Relaxed structures: P2/c ZnWO4(010) on Pbcn MgNb2O6(010)

3 cells of ZnWO4(010) on 1 of MgNb2O6(010), with [001] along [001]; the film is strained by +2.3% and +1.1% in the plane and −1.5% along its normal. The learned potential PET-MAD placed the film on the substrate, for up to three pairs of terminations. DFT then relaxed up to 6 Å on each side of the interface, with the rest of the substrate held and the rest of the film rigid, and the same atoms of each slab alone.

The interface (14 Mg, 28 Nb, 180 O, 24 W and 24 Zn atoms), relaxed in r2SCAN+rVV10:
270
Lattice="5.0143 0 0 0 14.1566 0 0 0 56" pbc="T T F"
O 0.018 1.332 7.443
O 2.479 12.821 7.445
O 2.7 3.507 7.583
O 4.681 5.862 7.61
O 2.834 8.294 7.605
O 4.818 10.651 7.585
Mg 1.251 7.076 8.114
Nb 1.281 2.305 8.252
Nb 1.22 11.848 8.259
Nb 3.724 4.78 8.672
Nb 3.792 9.37 8.67
Mg 3.756 14.154 8.685
O 2.195 1.081 9.219
O 0.283 3.611 9.2
O 2.144 5.727 9.195
O 0.36 8.429 9.193
O 2.223 10.541 9.202
O 0.307 13.076 9.225
O 4.62 1.171 10.412
O 4.645 5.752 10.371
O 2.875 8.401 10.368
O 2.895 12.981 10.408
O 2.84 3.604 10.47
O 4.681 10.553 10.472
Mg 1.252 0 10.747
Nb 1.215 4.846 10.879
Nb 1.291 9.312 10.878
Nb 3.757 2.258 11.564
Nb 3.764 11.9 11.563
Mg 3.76 7.078 11.682
O 2.158 1.335 12.046
O 0.381 3.473 11.958
O 2.065 5.968 12.001
O 0.443 8.188 12
O 2.128 10.684 11.956
O 0.349 12.822 12.048
O 4.654 1.344 13.233
O 2.867 12.812 13.233
O 2.911 3.456 13.335
O 4.572 5.958 13.278
O 2.949 8.199 13.278
O 4.611 10.701 13.335
Mg 1.254 7.078 13.571
Nb 1.264 2.256 13.681
Nb 1.244 11.901 13.681
Nb 3.771 4.822 14.427
Nb 3.751 9.334 14.427
Mg 3.761 0 14.537
O 2.065 1.121 14.831
O 0.403 3.622 14.773
O 2.104 10.534 14.773
O 0.442 13.036 14.831
O 2.147 5.734 14.876
O 0.36 8.423 14.876
O 4.572 1.121 16.12
O 4.654 5.734 16.075
O 2.867 8.423 16.075
O 2.949 13.036 16.12
O 2.911 3.622 16.177
O 4.611 10.534 16.177
Mg 1.254 0 16.413
Nb 1.264 4.822 16.523
Nb 1.244 9.334 16.523
Nb 3.771 2.256 17.269
Nb 3.751 11.901 17.269
Mg 3.761 7.078 17.38
O 0.403 3.456 17.616
O 2.104 10.701 17.616
O 2.147 1.344 17.718
O 2.065 5.958 17.673
O 0.442 8.199 17.673
O 0.36 12.812 17.718
O 4.654 1.344 18.917
O 2.867 12.812 18.917
O 2.911 3.456 19.019
O 4.572 5.958 18.962
O 2.949 8.199 18.962
O 4.611 10.701 19.019
Mg 1.254 7.078 19.255
Nb 1.264 2.256 19.366
Nb 1.244 11.901 19.366
Nb 3.771 4.822 20.111
Nb 3.751 9.334 20.111
Mg 3.761 0 20.222
O 2.065 1.121 20.515
O 0.403 3.622 20.458
O 2.104 10.534 20.458
O 0.442 13.036 20.515
O 2.147 5.734 20.56
O 0.36 8.423 20.56
O 4.568 1.12 21.806
O 4.651 5.731 21.762
O 2.871 8.427 21.762
O 2.953 13.038 21.805
O 2.9 3.62 21.858
O 4.622 10.539 21.857
Mg 1.254 0.002 22.105
Nb 1.258 4.82 22.21
Nb 1.25 9.341 22.21
Nb 3.746 2.246 22.947
Nb 3.775 11.914 22.947
Mg 3.761 7.08 23.073
O 0.385 3.455 23.306
O 2.123 10.705 23.305
O 2.133 1.349 23.409
O 2.063 5.955 23.355
O 0.444 8.206 23.355
O 0.374 12.813 23.408
O 4.628 1.354 24.611
O 2.894 12.809 24.61
O 2.877 3.465 24.681
O 4.573 5.96 24.669
O 2.949 8.203 24.668
O 4.644 10.699 24.681
Mg 1.253 7.082 24.97
Nb 1.217 2.292 25.067
Nb 1.289 11.873 25.067
Nb 3.704 4.819 25.758
Nb 3.817 9.345 25.758
Mg 3.76 0.004 25.883
O 2.041 1.131 26.198
O 0.374 3.633 26.154
O 2.167 5.739 26.233
O 0.34 8.427 26.233
O 2.133 10.532 26.154
O 0.467 13.035 26.198
O 4.514 1.154 27.533
O 4.518 5.874 27.542
O 3.004 8.296 27.541
O 3.009 13.014 27.533
O 3.052 3.559 27.552
O 4.471 10.61 27.551
Zn 1.254 0.006 27.797
Zn 1.267 4.713 27.791
Zn 1.24 9.457 27.79
W 3.782 2.333 28.648
W 3.74 11.835 28.648
W 3.761 7.085 28.654
O 2.207 1.345 29.06
O 0.34 3.372 29.052
O 2.202 6.076 29.064
O 0.306 8.095 29.063
O 2.168 10.8 29.051
O 0.302 12.826 29.059
O 4.698 1.357 30.27
O 2.835 3.386 30.274
O 4.691 6.071 30.264
O 2.83 8.102 30.263
O 4.686 10.788 30.275
O 2.823 12.817 30.268
W 1.266 2.383 30.68
W 1.254 7.087 30.684
W 1.242 11.793 30.68
Zn 3.76 0.009 31.459
Zn 3.766 4.722 31.464
Zn 3.755 9.453 31.464
O 1.99 1.16 31.773
O 0.521 3.584 31.782
O 1.989 5.879 31.779
O 0.519 8.295 31.779
O 1.987 10.591 31.782
O 0.518 13.015 31.775
O 4.489 1.167 33.13
O 3.035 3.571 33.127
O 4.489 5.886 33.13
O 3.035 8.29 33.127
O 4.489 10.605 33.13
O 3.035 13.009 33.127
Zn 1.251 0.007 33.451
Zn 1.251 4.726 33.451
Zn 1.251 9.444 33.451
W 3.759 2.369 34.238
W 3.759 7.088 34.238
W 3.759 11.806 34.238
O 2.187 1.349 34.655
O 0.317 3.387 34.659
O 2.187 6.068 34.655
O 0.317 8.106 34.659
O 2.187 10.787 34.655
O 0.317 12.825 34.659
O 4.695 1.347 35.86
O 2.824 3.386 35.857
O 4.695 6.066 35.86
O 2.824 8.105 35.857
O 4.695 10.785 35.86
O 2.824 12.824 35.857
W 1.251 2.367 36.278
W 1.251 7.086 36.278
W 1.251 11.804 36.278
Zn 3.76 0.006 37.065
Zn 3.76 4.725 37.065
Zn 3.76 9.444 37.065
O 1.983 1.165 37.385
O 0.529 3.571 37.39
O 1.983 5.884 37.385
O 0.529 8.289 37.39
O 1.983 10.603 37.385
O 0.529 13.008 37.39
O 4.489 1.167 38.731
O 3.035 3.571 38.728
O 4.489 5.886 38.731
O 3.035 8.29 38.728
O 4.489 10.605 38.731
O 3.035 13.009 38.728
Zn 1.251 0.007 39.052
Zn 1.251 4.726 39.052
Zn 1.251 9.444 39.052
W 3.759 2.369 39.84
W 3.759 7.088 39.84
W 3.759 11.806 39.84
O 2.187 1.349 40.256
O 0.317 3.387 40.261
O 2.187 6.068 40.256
O 0.317 8.106 40.261
O 2.187 10.787 40.256
O 0.317 12.825 40.261
O 4.695 1.347 41.462
O 2.824 3.386 41.458
O 4.695 6.066 41.462
O 2.824 8.105 41.458
O 4.695 10.785 41.462
O 2.824 12.824 41.458
W 1.251 2.367 41.879
W 1.251 7.086 41.879
W 1.251 11.804 41.879
Zn 3.76 0.006 42.666
Zn 3.76 4.725 42.666
Zn 3.76 9.444 42.666
O 1.983 1.165 42.987
O 0.529 3.571 42.991
O 1.983 5.884 42.987
O 0.529 8.289 42.991
O 1.983 10.603 42.987
O 0.529 13.008 42.991
O 4.499 1.155 44.322
O 3.023 3.583 44.32
O 4.499 5.874 44.322
O 3.023 8.302 44.32
O 4.499 10.592 44.322
O 3.023 13.021 44.32
Zn 1.252 0.008 44.673
Zn 1.252 4.727 44.673
Zn 1.252 9.446 44.673
W 3.761 2.369 45.405
W 3.761 7.088 45.405
W 3.761 11.807 45.405
O 2.207 1.357 45.851
O 0.297 3.382 45.854
O 2.207 6.076 45.851
O 0.297 8.101 45.854
O 2.207 10.795 45.851
O 0.297 12.82 45.854
O 4.736 1.335 47.043
O 2.786 3.402 47.042
O 4.736 6.054 47.043
O 2.786 8.121 47.042
O 4.736 10.773 47.043
O 2.786 12.84 47.042
W 1.254 2.368 47.548
W 1.254 7.087 47.548
W 1.254 11.805 47.548
Zn 3.758 0.011 48.022
Zn 3.758 4.73 48.022
Zn 3.758 9.449 48.022
O 2.156 1.225 48.572
O 0.354 3.513 48.572
O 2.156 5.944 48.572
O 0.354 8.232 48.572
O 2.156 10.663 48.572
O 0.354 12.95 48.572

The strained slab of P2/c ZnWO4(010) alone (96 O, 24 W and 24 Zn atoms), relaxed in r2SCAN+rVV10:
144
Lattice="5.0143 0 0 0 14.1566 0 0 0 34.56" pbc="T T F"
O 4.65 1.23 6.757
O 2.872 3.513 6.757
O 4.65 5.949 6.757
O 2.872 8.232 6.757
O 4.65 10.668 6.757
O 2.872 12.951 6.757
Zn 1.253 0.012 7.31
Zn 1.253 4.731 7.31
Zn 1.253 9.45 7.31
W 3.76 2.372 7.79
W 3.76 7.091 7.79
W 3.76 11.809 7.79
O 2.227 1.338 8.291
O 0.28 3.405 8.291
O 2.227 6.057 8.291
O 0.28 8.124 8.291
O 2.227 10.776 8.291
O 0.28 12.843 8.291
O 4.712 1.358 9.479
O 2.808 3.385 9.478
O 4.712 6.077 9.479
O 2.808 8.103 9.478
O 4.712 10.796 9.479
O 2.808 12.822 9.478
W 1.253 2.371 9.924
W 1.253 7.09 9.924
W 1.253 11.809 9.924
Zn 3.76 0.012 10.668
Zn 3.76 4.731 10.668
Zn 3.76 9.45 10.668
O 1.995 1.162 11.01
O 0.511 3.58 11.012
O 1.995 5.881 11.01
O 0.511 8.299 11.012
O 1.995 10.599 11.01
O 0.511 13.018 11.012
O 3.035 3.573 12.348
O 3.035 8.292 12.348
O 3.035 13.011 12.348
O 4.489 1.169 12.351
O 4.489 5.887 12.351
O 4.489 10.606 12.351
Zn 1.251 0.008 12.672
Zn 1.251 4.727 12.672
Zn 1.251 9.446 12.672
W 3.759 2.37 13.46
W 3.759 7.089 13.46
W 3.759 11.808 13.46
O 2.187 1.35 13.876
O 0.317 3.389 13.881
O 2.187 6.069 13.876
O 0.317 8.107 13.881
O 2.187 10.788 13.876
O 0.317 12.826 13.881
O 4.695 1.349 15.082
O 2.824 3.387 15.078
O 4.695 6.068 15.082
O 2.824 8.106 15.078
O 4.695 10.786 15.082
O 2.824 12.825 15.078
W 1.251 2.368 15.499
W 1.251 7.087 15.499
W 1.251 11.806 15.499
Zn 3.76 0.008 16.286
Zn 3.76 4.726 16.286
Zn 3.76 9.445 16.286
O 1.983 1.167 16.607
O 0.529 3.572 16.611
O 1.983 5.885 16.607
O 0.529 8.291 16.611
O 1.983 10.604 16.607
O 0.529 13.009 16.611
O 3.035 3.573 17.95
O 3.035 8.292 17.95
O 3.035 13.011 17.95
O 4.489 1.169 17.952
O 4.489 5.887 17.952
O 4.489 10.606 17.952
Zn 1.251 0.008 18.274
Zn 1.251 4.727 18.274
Zn 1.251 9.446 18.274
W 3.759 2.37 19.061
W 3.759 7.089 19.061
W 3.759 11.808 19.061
O 2.187 1.35 19.477
O 0.317 3.389 19.482
O 2.187 6.069 19.477
O 0.317 8.107 19.482
O 2.187 10.788 19.477
O 0.317 12.826 19.482
O 4.695 1.349 20.683
O 2.824 3.387 20.68
O 4.695 6.068 20.683
O 2.824 8.106 20.68
O 4.695 10.786 20.683
O 2.824 12.825 20.68
W 1.251 2.368 21.101
W 1.251 7.087 21.101
W 1.251 11.806 21.101
Zn 3.76 0.008 21.888
Zn 3.76 4.726 21.888
Zn 3.76 9.445 21.888
O 1.983 1.167 22.208
O 0.529 3.572 22.212
O 1.983 5.885 22.208
O 0.529 8.291 22.212
O 1.983 10.604 22.208
O 0.529 13.009 22.212
O 4.499 1.156 23.544
O 3.023 3.584 23.542
O 4.499 5.875 23.544
O 3.023 8.303 23.542
O 4.499 10.594 23.544
O 3.023 13.022 23.542
Zn 1.252 0.009 23.894
Zn 1.252 4.728 23.894
Zn 1.252 9.447 23.894
W 3.761 2.37 24.627
W 3.761 7.089 24.627
W 3.761 11.808 24.627
O 2.207 1.359 25.072
O 0.297 3.383 25.076
O 2.207 6.077 25.072
O 0.297 8.102 25.076
O 2.207 10.796 25.072
O 0.297 12.821 25.076
O 4.736 1.337 26.264
O 2.786 3.403 26.263
O 4.736 6.055 26.264
O 2.786 8.122 26.263
O 4.736 10.774 26.264
O 2.786 12.841 26.263
W 1.254 2.369 26.769
W 1.254 7.088 26.769
W 1.254 11.807 26.769
Zn 3.758 0.012 27.243
Zn 3.758 4.731 27.243
Zn 3.758 9.45 27.243
O 2.156 1.227 27.794
O 0.354 3.514 27.793
O 2.156 5.945 27.794
O 0.354 8.233 27.793
O 2.156 10.664 27.794
O 0.354 12.952 27.793
